Relaxed structures: P63mc ZnO(11-20) on Pca21 Bi2MoO6(100)

3 cells of ZnO(11-20) on 1 of Bi2MoO6(100), with [1-100] along [001]; the film is strained by +3.7% and −2.2% in the plane and −0.5% along its normal. The learned potential PET-MAD placed the film on the substrate, for up to three pairs of terminations. DFT then relaxed up to 6 Å on each side of the interface, with the rest of the substrate held and the rest of the film rigid, and the same atoms of each slab alone.

The interface (28 Bi, 14 Mo, 168 O and 84 Zn atoms), relaxed in r2SCAN+rVV10:
294
Lattice="5.4732 0 0 0 16.1837 0 0 0 56" pbc="T T F"
O 1.624 3.781 7.536
O 3.43 8.178 7.643
O 3.705 16.052 7.734
O 3.981 12.137 7.915
O 3.804 5.355 8.246
O 0.824 13.597 8.217
Bi 5.026 7.144 8.376
Bi 5.065 1.064 8.779
Mo 2.658 4.096 8.848
O 0.509 10.443 8.803
Mo 5.419 12.181 8.867
Bi 2.826 14.689 9.065
O 3.338 2.436 9.244
Bi 2.803 9.565 9.151
O 1.557 4.737 10.082
O 1.487 16.095 10.067
O 4.358 8.046 10.196
O 1.954 12.257 10.176
O 1.628 8.136 10.288
O 4.222 16.116 10.385
O 4.722 12.564 10.496
O 4.208 4.489 10.733
O 0.53 2.418 11.102
O 3.418 10.359 11.388
Bi 2.562 1.271 11.463
Bi 0.109 9.263 11.6
Mo 0.1 4.115 11.732
Bi 2.722 6.794 11.73
Mo 2.841 12.104 11.675
Bi 5.439 14.885 11.845
O 0.62 5.869 12.147
O 3.192 13.905 12.053
O 2.038 3.732 12.817
O 1.507 11.815 12.801
O 1.528 0.029 12.96
O 4.361 8.111 12.982
O 4.282 0.02 13.1
O 1.613 8.12 13.088
O 4.769 3.781 13.288
O 4.203 11.854 13.385
O 0.512 13.889 14.046
O 3.339 5.826 14.116
Bi 0.076 6.828 14.323
Bi 2.755 14.916 14.304
Mo 2.839 4.055 14.37
Bi 0.018 1.268 14.531
Bi 2.813 9.356 14.513
Mo 0.102 12.129 14.465
O 0.602 10.358 14.72
O 3.249 2.294 14.79
O 1.467 4.33 15.451
O 2.032 12.403 15.547
O 4.35 8.064 15.747
O 1.545 16.163 15.736
O 1.613 8.064 15.826
O 4.282 16.163 15.837
O 4.769 12.403 16.025
O 4.203 4.33 16.122
O 0.512 2.294 16.783
O 3.339 10.358 16.853
Bi 2.755 1.268 17.041
Bi 0.076 9.356 17.06
Mo 2.839 12.129 17.107
Mo 0.102 4.055 17.202
Bi 2.813 6.828 17.25
Bi 0.018 14.916 17.268
O 0.602 5.826 17.457
O 3.249 13.889 17.527
O 1.467 11.854 18.188
O 2.032 3.781 18.285
O 1.545 0.02 18.473
O 4.35 8.12 18.484
O 4.282 0.02 18.574
O 1.613 8.12 18.563
O 4.769 3.781 18.762
O 4.203 11.854 18.859
O 0.512 13.889 19.52
O 3.339 5.826 19.59
Mo 2.839 4.055 19.844
Bi 0.076 6.828 19.797
Bi 2.755 14.916 19.778
Mo 0.102 12.129 19.939
Bi 0.018 1.268 20.006
Bi 2.813 9.356 19.987
O 0.602 10.358 20.194
O 3.249 2.294 20.264
O 1.467 4.33 20.925
O 2.032 12.403 21.022
O 1.57 0.018 21.182
O 1.629 8.018 21.247
O 4.345 8.011 21.302
O 4.321 16.181 21.421
O 4.764 12.454 21.462
O 4.209 4.319 21.567
O 3.303 10.307 22.172
O 0.546 2.301 22.299
Bi 2.685 1.358 22.487
Bi 0.004 9.39 22.569
Mo 2.899 12.107 22.555
Mo 0.072 4.085 22.708
Bi 2.785 6.882 22.689
Bi 5.439 14.946 22.817
O 0.581 5.854 22.905
O 3.321 13.864 23.041
O 1.973 3.873 23.791
O 1.704 11.793 23.779
O 1.601 0.036 23.899
O 1.595 8.213 23.901
O 4.55 11.62 23.887
O 4.676 3.816 24.203
O 4.346 8.242 24.234
O 4.428 16.102 24.437
Bi 0.287 6.862 25.298
O 0.42 13.661 25.319
Bi 2.752 14.847 25.345
Bi 0.378 1.352 25.408
O 3.266 5.735 25.413
Bi 2.694 9.531 25.404
Mo 2.587 4.079 25.464
Mo 5.203 12.045 25.483
O 2.93 2.239 25.707
O 0.558 10.42 25.841
O 3.505 12.235 26.089
O 1.01 4.3 26.253
O 1.74 7.983 26.52
O 1.438 16.063 26.542
O 3.418 4.011 27.535
O 5.112 1.331 27.614
Zn 3.312 2.011 27.627
O 5.054 6.668 27.583
Zn 3.257 7.38 27.612
O 3.648 9.4 27.586
O 3.682 14.78 27.626
Zn 5.188 4.716 27.715
Zn 5.43 10.106 27.741
O 0.03 12.106 27.683
Zn 5.458 15.514 27.724
Zn 3.709 12.875 27.96
Zn 0.634 7.383 29.088
Zn 2.661 15.529 29.138
O 2.486 1.309 29.215
Zn 0.641 2.004 29.162
O 0.691 3.974 29.221
Zn 2.525 4.684 29.157
O 2.458 6.647 29.237
Zn 2.679 10.043 29.163
O 0.838 9.352 29.257
O 2.679 12.023 29.307
Zn 0.884 12.799 29.275
O 0.856 14.76 29.294
O 5.278 1.286 30.802
Zn 3.443 2.011 30.802
O 3.445 3.986 30.774
Zn 5.284 4.71 30.827
O 5.28 6.683 30.775
Zn 3.433 7.367 30.792
O 3.525 9.35 30.806
Zn 5.355 10.074 30.831
O 5.378 12.057 30.825
O 3.519 14.778 30.793
Zn 5.354 15.495 30.839
Zn 3.56 12.803 30.899
O 2.57 1.281 32.408
Zn 0.73 1.995 32.397
O 0.732 3.973 32.403
Zn 2.574 4.686 32.404
O 2.568 6.664 32.417
Zn 0.726 7.372 32.379
O 0.765 9.354 32.426
Zn 2.601 10.06 32.394
O 2.603 12.046 32.425
Zn 0.779 12.781 32.434
O 0.771 14.758 32.429
Zn 2.603 15.486 32.396
O 5.326 1.276 34.009
Zn 3.483 1.985 34.01
O 3.482 3.974 34.011
Zn 5.321 4.682 34.011
O 5.326 6.67 34.009
Zn 3.483 7.38 34.01
O 3.482 9.369 34.011
Zn 5.321 10.077 34.011
O 5.326 12.065 34.009
Zn 3.483 12.774 34.01
O 3.482 14.763 34.011
Zn 5.321 15.471 34.011
O 2.589 1.276 35.617
Zn 0.746 1.985 35.618
O 0.746 3.974 35.619
Zn 2.584 4.682 35.619
O 2.589 6.67 35.617
Zn 0.746 7.38 35.618
O 0.746 9.369 35.619
Zn 2.584 10.077 35.619
O 2.589 12.065 35.617
Zn 0.746 12.774 35.618
O 0.746 14.763 35.619
Zn 2.584 15.471 35.619
O 5.326 1.276 37.225
Zn 3.483 1.985 37.226
O 3.482 3.974 37.227
Zn 5.321 4.682 37.227
O 5.326 6.67 37.225
Zn 3.483 7.38 37.226
O 3.482 9.369 37.227
Zn 5.321 10.077 37.227
O 5.326 12.065 37.225
Zn 3.483 12.774 37.226
O 3.482 14.763 37.227
Zn 5.321 15.471 37.227
O 2.589 1.276 38.833
Zn 0.746 1.985 38.834
O 0.746 3.974 38.836
Zn 2.584 4.682 38.836
O 2.589 6.67 38.833
Zn 0.746 7.38 38.834
O 0.746 9.369 38.836
Zn 2.584 10.077 38.836
O 2.589 12.065 38.833
Zn 0.746 12.774 38.834
O 0.746 14.763 38.836
Zn 2.584 15.471 38.836
O 5.326 1.276 40.442
Zn 3.483 1.985 40.442
O 3.482 3.974 40.444
Zn 5.321 4.682 40.444
O 5.326 6.67 40.442
Zn 3.483 7.38 40.442
O 3.482 9.369 40.444
Zn 5.321 10.077 40.444
O 5.326 12.065 40.442
Zn 3.483 12.774 40.442
O 3.482 14.763 40.444
Zn 5.321 15.471 40.444
O 2.589 1.276 42.05
O 2.589 6.67 42.05
O 2.589 12.065 42.05
Zn 0.746 1.985 42.051
O 0.746 3.974 42.052
Zn 2.584 4.682 42.052
Zn 0.746 7.38 42.051
O 0.746 9.369 42.052
Zn 2.584 10.077 42.052
Zn 0.746 12.774 42.051
O 0.746 14.763 42.052
Zn 2.584 15.471 42.052
O 5.326 1.276 43.658
Zn 3.483 1.985 43.659
O 3.482 3.974 43.66
Zn 5.321 4.682 43.66
O 5.326 6.67 43.658
Zn 3.483 7.38 43.659
O 3.482 9.369 43.66
Zn 5.321 10.077 43.66
O 5.326 12.065 43.658
Zn 3.483 12.774 43.659
O 3.482 14.763 43.66
Zn 5.321 15.471 43.66
Zn 0.766 2 45.238
Zn 2.566 4.696 45.239
Zn 0.766 7.394 45.238
Zn 2.566 10.091 45.239
Zn 0.766 12.789 45.238
Zn 2.566 15.485 45.239
O 2.604 1.283 45.27
O 0.728 3.982 45.273
O 2.604 6.678 45.27
O 0.728 9.376 45.273
O 2.604 12.073 45.27
O 0.728 14.771 45.273
O 5.354 1.271 46.864
Zn 3.534 1.991 46.911
O 3.45 3.969 46.867
Zn 5.27 4.687 46.913
O 5.354 6.665 46.864
Zn 3.534 7.385 46.911
O 3.45 9.363 46.867
Zn 5.27 10.082 46.913
O 5.354 12.06 46.864
Zn 3.534 12.78 46.911
O 3.45 14.758 46.867
Zn 5.27 15.476 46.913
Zn 0.983 2.143 48.218
Zn 2.35 4.838 48.224
Zn 0.983 7.538 48.218
Zn 2.35 10.233 48.224
Zn 0.983 12.933 48.218
Zn 2.35 15.627 48.224
O 2.616 1.262 48.458
O 0.714 3.961 48.46
O 2.616 6.657 48.458
O 0.714 9.355 48.46
O 2.616 12.052 48.458
O 0.714 14.75 48.46

The strained slab of P63mc ZnO(11-20) alone (84 O and 84 Zn atoms), relaxed in r2SCAN+rVV10:
168
Lattice="5.4732 0 0 0 16.1837 0 0 0 34.56" pbc="T T F"
O 5.357 1.256 6.853
O 3.454 3.953 6.854
O 5.357 6.651 6.853
O 3.453 9.348 6.854
O 5.356 12.045 6.854
O 3.455 14.742 6.854
Zn 3.722 2.134 7.093
Zn 5.09 4.832 7.091
Zn 3.722 7.53 7.093
Zn 5.089 10.226 7.091
Zn 3.721 12.924 7.093
Zn 5.09 15.621 7.091
O 2.62 1.263 8.449
Zn 0.799 1.981 8.402
O 0.718 3.961 8.448
Zn 2.538 4.678 8.403
O 2.621 6.658 8.449
Zn 0.799 7.375 8.402
O 0.717 9.355 8.448
Zn 2.538 10.072 8.403
O 2.619 12.052 8.449
Zn 0.798 12.77 8.402
O 0.717 14.75 8.449
Zn 2.538 15.467 8.403
O 5.345 1.273 10.041
O 3.467 3.971 10.041
O 5.345 6.668 10.041
O 3.466 9.365 10.041
O 5.344 12.062 10.041
O 3.466 14.76 10.042
Zn 3.506 1.987 10.076
Zn 5.305 4.684 10.077
Zn 3.506 7.381 10.076
Zn 5.305 10.078 10.077
Zn 3.505 12.776 10.076
Zn 5.305 15.473 10.077
O 2.591 1.265 11.658
Zn 0.753 1.977 11.651
O 0.746 3.961 11.658
Zn 2.584 4.674 11.652
O 2.592 6.659 11.658
Zn 0.753 7.372 11.651
O 0.746 9.356 11.658
Zn 2.584 10.069 11.652
O 2.591 12.054 11.658
Zn 0.752 12.766 11.65
O 0.746 14.751 11.658
Zn 2.584 15.463 11.652
O 5.327 1.268 13.255
Zn 3.485 1.978 13.256
O 3.484 3.967 13.257
Zn 5.322 4.675 13.257
O 5.327 6.663 13.255
Zn 3.485 7.372 13.256
O 3.484 9.361 13.257
Zn 5.322 10.069 13.257
O 5.327 12.058 13.255
Zn 3.485 12.767 13.256
O 3.484 14.756 13.257
Zn 5.322 15.464 13.257
O 2.591 1.268 14.863
Zn 0.748 1.978 14.864
O 0.747 3.967 14.865
Zn 2.586 4.675 14.865
O 2.591 6.663 14.863
Zn 0.748 7.372 14.864
O 0.747 9.361 14.865
Zn 2.586 10.069 14.865
O 2.591 12.058 14.863
Zn 0.748 12.767 14.864
O 0.747 14.756 14.865
Zn 2.586 15.464 14.865
O 5.327 1.268 16.471
Zn 3.485 1.978 16.472
O 3.484 3.967 16.474
Zn 5.322 4.675 16.474
O 5.327 6.663 16.471
Zn 3.485 7.372 16.472
O 3.484 9.361 16.474
Zn 5.322 10.069 16.474
O 5.327 12.058 16.471
Zn 3.485 12.767 16.472
O 3.484 14.756 16.474
Zn 5.322 15.464 16.474
O 2.591 1.268 18.08
Zn 0.748 1.978 18.081
O 0.747 3.967 18.082
Zn 2.586 4.675 18.082
O 2.591 6.663 18.08
Zn 0.748 7.372 18.081
O 0.747 9.361 18.082
Zn 2.586 10.069 18.082
O 2.591 12.058 18.08
Zn 0.748 12.767 18.081
O 0.747 14.756 18.082
Zn 2.586 15.464 18.082
O 5.327 1.268 19.688
Zn 3.485 1.978 19.689
O 3.484 3.967 19.69
Zn 5.322 4.675 19.69
O 5.327 6.663 19.688
Zn 3.485 7.372 19.689
O 3.484 9.361 19.69
Zn 5.322 10.069 19.69
O 5.327 12.058 19.688
Zn 3.485 12.767 19.689
O 3.484 14.756 19.69
Zn 5.322 15.464 19.69
O 2.591 1.268 21.296
Zn 0.748 1.978 21.297
O 0.747 3.967 21.298
Zn 2.586 4.675 21.298
O 2.591 6.663 21.296
Zn 0.748 7.372 21.297
O 0.747 9.361 21.298
Zn 2.586 10.069 21.298
O 2.591 12.058 21.296
Zn 0.748 12.767 21.297
O 0.747 14.756 21.298
Zn 2.586 15.464 21.298
O 5.327 1.268 22.904
Zn 3.485 1.978 22.905
O 3.484 3.967 22.906
Zn 5.322 4.675 22.906
O 5.327 6.663 22.904
Zn 3.485 7.372 22.905
O 3.484 9.361 22.906
Zn 5.322 10.069 22.906
O 5.327 12.058 22.904
Zn 3.485 12.767 22.905
O 3.484 14.756 22.906
Zn 5.322 15.464 22.906
O 2.606 1.276 24.517
Zn 0.768 1.993 24.484
O 0.73 3.975 24.519
Zn 2.568 4.689 24.486
O 2.606 6.671 24.517
Zn 0.768 7.387 24.484
O 0.73 9.369 24.519
Zn 2.568 10.084 24.486
O 2.606 12.065 24.517
Zn 0.768 12.782 24.484
O 0.73 14.764 24.519
Zn 2.568 15.478 24.486
O 5.356 1.264 26.11
O 3.451 3.962 26.113
O 5.356 6.658 26.11
O 3.451 9.356 26.113
O 5.356 12.053 26.11
O 3.451 14.751 26.113
Zn 3.536 1.983 26.157
Zn 5.272 4.68 26.159
Zn 3.536 7.378 26.157
Zn 5.272 10.075 26.159
Zn 3.536 12.773 26.157
Zn 5.272 15.469 26.159
Zn 0.985 2.136 27.464
Zn 2.351 4.831 27.471
Zn 0.985 7.531 27.464
Zn 2.351 10.226 27.471
Zn 0.985 12.925 27.464
Zn 2.351 15.62 27.471
O 2.618 1.255 27.704
O 0.716 3.954 27.707
O 2.618 6.65 27.704
O 0.716 9.348 27.707
O 2.618 12.044 27.704
O 0.716 14.743 27.707

The interface (28 Bi, 14 Mo, 168 O and 84 Zn atoms), relaxed in r2SCAN+rVV10:
294
Lattice="5.4732 0 0 0 16.1837 0 0 0 56" pbc="T T F"
O 1.388 3.936 7.528
O 3.586 8.004 7.61
O 0.902 16.088 7.641
O 0.733 13.334 7.945
O 3.848 11.896 7.992
O 3.807 5.182 8.223
Bi 5.079 6.893 8.437
Bi 2.241 14.816 8.508
Mo 2.512 4.048 8.808
Mo 5.298 12.094 8.895
Bi 0.128 1.257 9.099
O 2.944 2.339 9.145
Bi 2.868 9.384 9.104
O 0.443 10.417 9.071
O 1.526 4.748 10.128
O 1.915 12.646 10.146
O 4.346 7.994 10.189
O 1.549 16.076 10.21
O 1.623 8.059 10.309
O 4.31 16.15 10.265
O 4.697 12.695 10.471
O 4.221 4.329 10.686
O 0.606 2.365 11.187
O 3.387 10.49 11.183
Bi 2.805 1.182 11.527
Bi 0.122 9.237 11.566
Mo 2.813 12.214 11.596
Mo 0.114 4.093 11.724
Bi 2.712 6.739 11.766
Bi 5.445 14.879 11.796
O 0.562 5.871 12.142
O 3.238 13.934 12.138
O 1.498 11.825 12.714
O 2.051 3.772 12.802
O 1.563 0.031 12.966
O 4.346 8.113 12.968
O 4.282 0.02 13.088
O 1.613 8.12 13.076
O 4.769 3.781 13.276
O 4.203 11.854 13.373
O 0.512 13.889 14.034
O 3.339 5.826 14.103
Bi 0.076 6.828 14.31
Bi 2.755 14.916 14.292
Mo 2.839 4.055 14.358
Bi 0.018 1.268 14.519
Bi 2.813 9.356 14.501
Mo 0.102 12.129 14.453
O 0.602 10.358 14.708
O 3.249 2.294 14.778
O 1.467 4.33 15.439
O 2.032 12.403 15.536
O 4.35 8.064 15.735
O 1.545 16.163 15.724
O 1.613 8.064 15.814
O 4.282 16.163 15.825
O 4.769 12.403 16.013
O 4.203 4.33 16.11
O 0.512 2.294 16.771
O 3.339 10.358 16.84
Bi 2.755 1.268 17.029
Bi 0.076 9.356 17.048
Mo 2.839 12.129 17.095
Mo 0.102 4.055 17.19
Bi 2.813 6.828 17.238
Bi 0.018 14.916 17.256
O 0.602 5.826 17.445
O 3.249 13.889 17.515
O 1.467 11.854 18.176
O 2.032 3.781 18.273
O 1.545 0.02 18.461
O 4.35 8.12 18.472
O 4.282 0.02 18.562
O 1.613 8.12 18.551
O 4.769 3.781 18.75
O 4.203 11.854 18.847
O 0.512 13.889 19.508
O 3.339 5.826 19.578
Mo 2.839 4.055 19.832
Bi 0.076 6.828 19.785
Bi 2.755 14.916 19.766
Mo 0.102 12.129 19.927
Bi 0.018 1.268 19.994
Bi 2.813 9.356 19.975
O 0.602 10.358 20.182
O 3.249 2.294 20.252
O 1.467 4.33 20.913
O 2.032 12.403 21.01
O 1.624 7.999 21.23
O 1.513 16.123 21.239
O 4.355 7.994 21.297
O 4.27 16.147 21.262
O 4.773 12.465 21.471
O 4.168 4.399 21.587
O 3.402 10.296 22.115
O 0.349 2.299 22.203
Bi 2.696 1.341 22.503
Bi 5.468 9.401 22.546
Mo 2.898 12.07 22.552
Mo 0.013 4.035 22.71
Bi 2.708 6.79 22.654
Bi 0.026 15.05 22.701
O 0.656 5.771 22.97
O 3.256 13.777 23.216
O 1.671 11.519 23.638
O 1.411 0.171 23.937
O 4.134 0.219 23.864
O 1.861 3.575 23.867
O 1.609 8.159 23.918
O 4.482 11.495 24.078
O 4.593 3.751 24.201
O 4.438 8.36 24.417
O 0.746 13.442 25.09
O 3.045 5.693 25.162
Bi 5.442 1.318 25.301
Bi 2.931 14.933 25.336
Bi 0.318 6.895 25.369
Bi 2.72 9.505 25.358
Mo 2.513 4.001 25.488
Mo 5.212 12.137 25.588
O 3.073 2.274 25.98
O 3.464 12.79 25.989
O 5.07 15.574 26.041
O 0.538 10.617 26.22
O 0.948 4.234 26.278
O 1.91 7.928 26.53
O 3.344 4.625 27.513
Zn 3.119 6.627 27.486
O 4.941 7.399 27.488
Zn 5.254 9.346 27.627
O 3.421 10.105 27.617
Zn 3.317 1.245 27.725
O 5.176 1.885 27.681
Zn 5.099 3.821 27.724
O 5.254 12.782 27.672
O 3.046 15.491 27.678
Zn 3.358 12.035 27.83
Zn 4.991 14.757 27.768
Zn 2.397 3.985 29.14
Zn 0.467 6.667 29.092
Zn 2.47 9.241 29.118
O 0.552 4.684 29.21
O 2.341 7.275 29.213
O 0.641 10.003 29.24
Zn 0.603 11.969 29.24
Zn 0.585 1.216 29.264
O 2.39 1.998 29.251
O 2.407 12.756 29.301
Zn 2.282 14.729 29.278
O 0.455 15.43 29.311
Zn 3.301 1.249 30.84
O 5.131 1.964 30.84
Zn 5.134 3.945 30.819
O 3.284 4.625 30.791
Zn 3.26 6.603 30.8
O 5.106 7.317 30.769
Zn 5.152 9.29 30.813
O 3.307 9.991 30.785
O 5.133 12.698 30.826
O 3.242 15.447 30.847
Zn 3.309 11.957 30.875
Zn 5.05 14.674 30.89
Zn 0.554 1.226 32.425
O 2.384 1.947 32.432
Zn 2.387 3.929 32.405
O 0.548 4.645 32.426
Zn 0.534 6.625 32.392
O 2.382 7.321 32.416
Zn 2.403 9.296 32.401
O 0.56 10.012 32.421
Zn 0.555 11.988 32.434
O 2.384 12.722 32.428
Zn 2.36 14.705 32.439
O 0.532 15.426 32.434
Zn 3.281 1.22 34.022
O 5.123 1.929 34.021
Zn 5.119 3.917 34.023
O 3.28 4.625 34.023
Zn 3.281 6.614 34.022
O 5.123 7.324 34.021
Zn 5.119 9.312 34.023
O 3.28 10.02 34.023
Zn 3.281 12.009 34.022
O 5.123 12.718 34.021
Zn 5.119 14.707 34.023
O 3.28 15.415 34.023
Zn 0.544 1.22 35.63
O 2.387 1.929 35.629
Zn 2.382 3.917 35.631
O 0.543 4.625 35.631
Zn 0.544 6.614 35.63
O 2.387 7.324 35.629
Zn 2.382 9.312 35.631
O 0.543 10.02 35.631
Zn 0.544 12.009 35.63
O 2.387 12.718 35.629
Zn 2.382 14.707 35.631
O 0.543 15.415 35.631
Zn 3.281 1.22 37.238
O 5.123 1.929 37.237
Zn 5.119 3.917 37.239
O 3.28 4.625 37.239
Zn 3.281 6.614 37.238
O 5.123 7.324 37.237
Zn 5.119 9.312 37.239
O 3.28 10.02 37.239
Zn 3.281 12.009 37.238
O 5.123 12.718 37.237
Zn 5.119 14.707 37.239
O 3.28 15.415 37.239
Zn 0.544 1.22 38.846
O 2.387 1.929 38.845
Zn 2.382 3.917 38.847
O 0.543 4.625 38.847
Zn 0.544 6.614 38.846
O 2.387 7.324 38.845
Zn 2.382 9.312 38.847
O 0.543 10.02 38.847
Zn 0.544 12.009 38.846
O 2.387 12.718 38.845
Zn 2.382 14.707 38.847
O 0.543 15.415 38.847
Zn 3.281 1.22 40.454
O 5.123 1.929 40.453
Zn 5.119 3.917 40.455
O 3.28 4.625 40.455
Zn 3.281 6.614 40.454
O 5.123 7.324 40.453
Zn 5.119 9.312 40.455
O 3.28 10.02 40.455
Zn 3.281 12.009 40.454
O 5.123 12.718 40.453
Zn 5.119 14.707 40.455
O 3.28 15.415 40.455
Zn 0.544 1.22 42.062
O 2.387 1.929 42.061
Zn 2.382 3.917 42.063
O 0.543 4.625 42.064
Zn 0.544 6.614 42.062
O 2.387 7.324 42.061
Zn 2.382 9.312 42.063
O 0.543 10.02 42.064
Zn 0.544 12.009 42.062
O 2.387 12.718 42.061
Zn 2.382 14.707 42.063
O 0.543 15.415 42.064
Zn 3.281 1.22 43.67
O 5.123 1.929 43.67
Zn 5.119 3.917 43.672
O 3.28 4.625 43.672
Zn 3.281 6.614 43.67
O 5.123 7.324 43.67
Zn 5.119 9.312 43.672
O 3.28 10.02 43.672
Zn 3.281 12.009 43.67
O 5.123 12.718 43.67
Zn 5.119 14.707 43.672
O 3.28 15.415 43.672
Zn 0.564 1.205 45.249
Zn 0.564 6.6 45.249
Zn 0.564 11.994 45.249
O 2.402 1.921 45.282
Zn 2.364 3.903 45.251
O 0.526 4.618 45.284
O 2.402 7.316 45.282
Zn 2.364 9.298 45.251
O 0.526 10.012 45.284
O 2.402 12.711 45.282
Zn 2.364 14.692 45.251
O 0.526 15.407 45.284
Zn 3.332 1.214 46.923
O 5.152 1.934 46.876
Zn 5.068 3.912 46.924
O 3.247 4.631 46.879
Zn 3.332 6.609 46.923
O 5.152 7.329 46.876
Zn 5.068 9.307 46.924
O 3.247 10.025 46.879
Zn 3.332 12.003 46.923
O 5.152 12.723 46.876
Zn 5.068 14.701 46.924
O 3.247 15.42 46.879
Zn 0.781 1.061 48.23
Zn 2.147 3.761 48.236
Zn 0.781 6.456 48.23
Zn 2.147 9.156 48.236
Zn 0.781 11.851 48.23
Zn 2.147 14.55 48.236
O 2.414 1.942 48.47
O 0.512 4.638 48.472
O 2.414 7.337 48.47
O 0.512 10.033 48.472
O 2.414 12.732 48.47
O 0.512 15.428 48.472
